Relaxed structures: Pnma SnS(100) on Fm-3m CsH(100)

9 cells of SnS(100) on 8 of CsH(100), with [012] along [01-3]; the film is strained by +3.4% and −2.3% in the plane and −0.3% along its normal. The learned potential PET-MAD placed the film on the substrate, for up to three pairs of terminations. DFT then relaxed up to 6 Å on each side of the interface, with the rest of the substrate held and the rest of the film rigid, and the same atoms of each slab alone.

The interface (48 Cs, 48 H, 72 S and 72 Sn atoms), relaxed in r2SCAN+rVV10:
240
Lattice="4.4652 8.9303 0 -13.3955 8.9303 0 0 0 53.76" pbc="T T F"
Cs -2.233 2.231 7.398
Cs -6.698 6.696 7.398
Cs -2.233 6.696 7.398
Cs 2.232 6.696 7.398
Cs -11.163 11.161 7.398
Cs -6.698 11.161 7.398
Cs -2.233 11.161 7.398
Cs -6.698 15.626 7.398
H -4.47 4.459 7.463
H -0.005 4.459 7.463
H -8.935 8.924 7.463
H -4.47 8.924 7.463
H -0.005 8.924 7.463
H 4.46 8.924 7.463
H -8.935 13.389 7.463
H -4.47 13.389 7.463
H -2.241 2.231 10.538
H -6.706 6.696 10.538
H -2.241 6.696 10.538
H 2.224 6.696 10.538
H -11.171 11.161 10.538
H -6.706 11.161 10.538
H -2.241 11.161 10.538
H -6.706 15.626 10.538
Cs -4.454 4.474 10.552
Cs 0.012 4.474 10.552
Cs -13.384 8.939 10.552
Cs -8.919 8.939 10.552
Cs -4.454 8.939 10.552
Cs 0.012 8.939 10.552
Cs -8.919 13.404 10.552
Cs -4.454 13.404 10.552
H 0 0 13.718
Cs -2.233 2.233 13.718
H -4.465 4.465 13.718
H 0 4.465 13.718
Cs -6.698 6.698 13.718
Cs -2.233 6.698 13.718
Cs 2.233 6.698 13.718
H -8.93 8.93 13.718
H -4.465 8.93 13.718
H 0 8.93 13.718
Cs -11.163 11.163 13.718
Cs -6.698 11.163 13.718
Cs -2.233 11.163 13.718
H -8.93 13.396 13.718
H -4.465 13.396 13.718
Cs -6.698 15.628 13.718
Cs 0 0 16.875
H -2.233 2.233 16.875
Cs -4.465 4.465 16.875
Cs 0 4.465 16.875
H -6.698 6.698 16.875
H -2.233 6.698 16.875
H 2.233 6.698 16.875
Cs -8.93 8.93 16.875
Cs -4.465 8.93 16.875
Cs 0 8.93 16.875
H -11.163 11.163 16.875
H -6.698 11.163 16.875
H -2.233 11.163 16.875
Cs -8.93 13.396 16.875
Cs -4.465 13.396 16.875
H -6.698 15.628 16.875
Cs -2.185 2.275 20.02
Cs -2.248 6.673 19.975
Cs 2.279 6.685 20.026
H -0.029 8.903 20.025
H -8.918 8.952 20.041
Cs -2.241 11.205 19.979
H -8.917 13.412 20.044
H -0.029 0.019 20.058
H -4.443 4.491 20.103
H -0.012 4.536 20.123
Cs -6.736 6.724 20.063
H -4.402 8.908 20.084
Cs -11.145 11.147 20.077
Cs -6.723 11.162 20.059
H -4.472 13.385 20.055
Cs -6.673 15.675 20.069
H -2.212 2.442 23.042
H -2.239 11.051 23.001
H -6.607 6.706 23.067
H 2.206 6.775 23.114
Cs 0.192 9.119 23.061
H -11.137 11.168 23.085
H -6.713 11.199 23.122
H -6.672 15.687 23.096
Cs -4.507 13.355 23.248
Cs -8.885 13.496 23.222
Cs -0.068 0.056 23.289
Cs -4.508 9.089 23.256
Cs -4.753 4.258 23.381
Cs 0.252 4.439 23.448
Cs -8.9 8.958 23.456
H -2.21 6.908 24.517
Sn -3.077 6.219 26.069
Sn 2.531 5.911 26.631
Sn -1.028 2.886 26.733
Sn -11.808 8.874 26.738
Sn -8.363 11.824 26.702
Sn -2.447 11.875 26.694
Sn -5.918 8.839 26.765
Sn 0.018 8.877 26.778
Sn -4.858 14.849 26.763
S -0.731 5.534 26.937
S -3.265 8.66 26.94
S 2.641 8.516 26.99
S -11.796 11.476 27.013
S -5.807 11.471 27.03
S 0.122 11.473 27.008
S -8.269 14.446 26.991
S -6.764 5.56 27.061
S -9.234 8.525 27.087
S 2.12 5.543 29.189
S -8.778 11.503 29.239
S -2.832 11.473 29.242
S -1.337 2.568 29.261
S -3.758 5.57 29.283
S -12.24 8.504 29.253
S -6.242 8.538 29.288
S -0.348 8.486 29.281
S -5.314 14.472 29.274
Sn -0.492 5.868 29.548
Sn -3.917 3.043 29.617
Sn -6.268 5.891 29.63
Sn -2.942 8.844 29.569
Sn 3.03 8.874 29.584
Sn -11.371 11.877 29.574
Sn -5.394 11.853 29.609
Sn -7.9 14.808 29.573
Sn -8.827 8.903 29.673
Sn -0.153 3.61 32.23
Sn -8.587 6.587 32.23
Sn -2.634 6.587 32.23
Sn -11.068 9.563 32.23
Sn -5.114 9.563 32.23
Sn 0.839 9.563 32.23
Sn -7.595 12.54 32.23
Sn -1.641 12.54 32.23
Sn -10.076 15.517 32.23
S -0.246 0.995 32.58
S -2.727 3.972 32.58
S -5.207 6.949 32.58
S 0.746 6.949 32.58
S -7.688 9.925 32.58
S -1.734 9.925 32.58
S -10.169 12.902 32.58
S -4.215 12.902 32.58
S -6.696 15.879 32.58
S -5.704 3.971 34.821
S 0.25 3.971 34.821
S -8.184 6.948 34.821
S -2.231 6.948 34.821
S -10.665 9.925 34.821
S -4.711 9.925 34.821
S 1.242 9.925 34.821
S -7.192 12.902 34.821
S -9.673 15.878 34.821
Sn -0.651 0.631 35.172
Sn -3.131 3.608 35.172
Sn -5.612 6.585 35.172
Sn 0.342 6.585 35.172
Sn -8.093 9.561 35.172
Sn -2.139 9.561 35.172
Sn -10.573 12.538 35.172
Sn -4.62 12.538 35.172
Sn -7.1 15.515 35.172
Sn -0.969 2.918 37.797
Sn -3.45 5.895 37.797
Sn 2.504 5.895 37.797
Sn -11.884 8.872 37.797
Sn -5.931 8.872 37.797
Sn 0.023 8.872 37.797
Sn -8.411 11.849 37.797
Sn -2.458 11.849 37.797
Sn -4.938 14.825 37.797
S -6.831 5.534 38.146
S -0.878 5.534 38.146
S -9.312 8.511 38.146
S -3.358 8.511 38.146
S 2.595 8.511 38.146
S -11.793 11.488 38.146
S -5.839 11.488 38.146
S 0.115 11.488 38.146
S -8.32 14.464 38.146
S -1.372 2.556 40.387
S -3.853 5.532 40.387
S 2.1 5.533 40.387
S -12.287 8.509 40.387
S -6.334 8.509 40.387
S -0.38 8.509 40.387
S -8.814 11.486 40.387
S -2.861 11.486 40.387
S -5.341 14.463 40.387
Sn -3.945 2.918 40.736
Sn -6.426 5.894 40.736
Sn -0.472 5.894 40.736
Sn -8.907 8.871 40.736
Sn -2.953 8.871 40.736
Sn 3.001 8.871 40.736
Sn -11.387 11.848 40.736
Sn -5.434 11.848 40.736
Sn -7.914 14.825 40.736
Sn -0.132 3.656 43.394
Sn -8.566 6.633 43.394
Sn -2.613 6.633 43.394
Sn -11.047 9.61 43.394
Sn -5.094 9.61 43.394
Sn 0.86 9.61 43.394
Sn -7.574 12.587 43.394
Sn -1.621 12.587 43.394
Sn -10.055 15.563 43.394
S -0.227 1.046 43.754
S -2.707 4.023 43.754
S -5.188 7 43.754
S 0.765 7 43.754
S -7.669 9.977 43.754
S -1.715 9.977 43.754
S -10.149 12.953 43.754
S -4.196 12.953 43.754
S -6.676 15.93 43.754
S -5.676 4.032 45.942
S 0.278 4.032 45.942
S -8.156 7.009 45.942
S -2.203 7.009 45.942
S -10.637 9.986 45.942
S -4.683 9.986 45.942
S 1.27 9.986 45.942
S -7.164 12.962 45.942
S -9.645 15.939 45.942
Sn -0.616 0.686 46.318
Sn -3.096 3.663 46.318
Sn -5.577 6.64 46.318
Sn 0.376 6.64 46.318
Sn -8.058 9.617 46.318
Sn -2.104 9.617 46.318
Sn -10.538 12.593 46.318
Sn -4.585 12.593 46.318
Sn -7.066 15.57 46.318

The strained slab of Pnma SnS(100) alone (72 S and 72 Sn atoms), relaxed in r2SCAN+rVV10:
144
Lattice="4.4652 8.9303 0 -13.3955 8.9303 0 0 0 33.6" pbc="T T F"
Sn -0.923 2.936 6.982
Sn -3.403 5.913 6.982
Sn 2.55 5.912 6.982
Sn -11.838 8.889 6.982
Sn -5.884 8.889 6.982
Sn 0.07 8.889 6.982
Sn -8.365 11.866 6.982
Sn -2.411 11.866 6.982
Sn -4.892 14.843 6.982
S -6.78 5.54 7.341
S -0.827 5.54 7.341
S -9.261 8.517 7.341
S -3.308 8.517 7.341
S 2.646 8.517 7.341
S -11.742 11.494 7.341
S -5.788 11.494 7.341
S 0.165 11.494 7.341
S -8.269 14.47 7.341
S -1.315 2.573 9.531
S -3.795 5.55 9.531
S 2.158 5.55 9.531
S -12.229 8.527 9.531
S -6.276 8.527 9.531
S -0.322 8.527 9.531
S -8.756 11.503 9.531
S -2.803 11.503 9.531
S -5.284 14.48 9.531
Sn -3.891 2.941 9.897
Sn -6.372 5.918 9.897
Sn -0.419 5.918 9.897
Sn -8.853 8.895 9.897
Sn -2.899 8.895 9.897
Sn 3.054 8.895 9.897
Sn -11.333 11.872 9.897
Sn -5.38 11.872 9.897
Sn -7.861 14.848 9.897
Sn -0.097 3.663 12.543
Sn -8.531 6.64 12.543
Sn -2.577 6.64 12.543
Sn -11.011 9.617 12.543
Sn -5.058 9.617 12.543
Sn 0.896 9.617 12.543
Sn -7.539 12.594 12.543
Sn -1.585 12.594 12.543
Sn -10.019 15.57 12.543
S -0.19 1.049 12.893
S -2.67 4.025 12.893
S -5.151 7.002 12.893
S 0.802 7.002 12.893
S -7.632 9.979 12.893
S -1.678 9.979 12.893
S -10.112 12.956 12.893
S -4.159 12.956 12.893
S -6.639 15.932 12.893
S -5.647 4.025 15.134
S 0.306 4.025 15.134
S -8.128 7.001 15.134
S -2.175 7.001 15.134
S -10.609 9.978 15.134
S -4.655 9.978 15.134
S 1.298 9.978 15.134
S -7.136 12.955 15.134
S -9.617 15.932 15.134
Sn -0.594 0.684 15.485
Sn -3.075 3.661 15.485
Sn -5.556 6.638 15.485
Sn 0.398 6.638 15.485
Sn -8.036 9.615 15.485
Sn -2.083 9.615 15.485
Sn -10.517 12.591 15.485
Sn -4.563 12.591 15.485
Sn -7.044 15.568 15.485
Sn -0.913 2.972 18.11
Sn -3.394 5.948 18.11
Sn 2.56 5.948 18.11
Sn -11.828 8.925 18.11
Sn -5.874 8.925 18.11
Sn 0.079 8.925 18.11
Sn -8.355 11.902 18.11
Sn -2.401 11.902 18.11
Sn -4.882 14.879 18.11
S -6.775 5.588 18.459
S -0.821 5.588 18.459
S -9.256 8.564 18.459
S -3.302 8.564 18.459
S 2.651 8.564 18.459
S -11.736 11.541 18.459
S -5.783 11.541 18.459
S 0.171 11.541 18.459
S -8.263 14.518 18.459
S -1.316 2.609 20.7
S -3.797 5.586 20.7
S 2.157 5.586 20.7
S -12.231 8.563 20.7
S -6.277 8.563 20.7
S -0.324 8.563 20.7
S -8.758 11.54 20.7
S -2.804 11.54 20.7
S -5.285 14.516 20.7
Sn -3.889 2.971 21.049
Sn -6.37 5.948 21.049
Sn -0.416 5.948 21.049
Sn -8.85 8.925 21.049
Sn -2.897 8.925 21.049
Sn 3.057 8.925 21.049
Sn -11.331 11.901 21.049
Sn -5.377 11.901 21.049
Sn -7.858 14.878 21.049
Sn -0.076 3.71 23.707
Sn -8.51 6.686 23.707
Sn -2.557 6.686 23.707
Sn -10.991 9.663 23.707
Sn -5.037 9.663 23.707
Sn 0.916 9.663 23.707
Sn -7.518 12.64 23.707
Sn -1.564 12.64 23.707
Sn -9.999 15.617 23.707
S -0.17 1.1 24.067
S -2.651 4.077 24.067
S -5.132 7.053 24.067
S 0.822 7.053 24.067
S -7.612 10.03 24.067
S -1.659 10.03 24.067
S -10.093 13.007 24.067
S -4.139 13.007 24.067
S -6.62 15.984 24.067
S -5.619 4.085 26.255
S 0.334 4.085 26.255
S -8.1 7.062 26.255
S -2.146 7.062 26.255
S -10.581 10.039 26.255
S -4.627 10.039 26.255
S 1.326 10.039 26.255
S -7.108 13.016 26.255
S -9.588 15.993 26.255
Sn -0.559 0.74 26.631
Sn -3.04 3.716 26.631
Sn -5.521 6.693 26.631
Sn 0.433 6.693 26.631
Sn -8.001 9.67 26.631
Sn -2.048 9.67 26.631
Sn -10.482 12.647 26.631
Sn -4.529 12.647 26.631
Sn -7.009 15.623 26.631
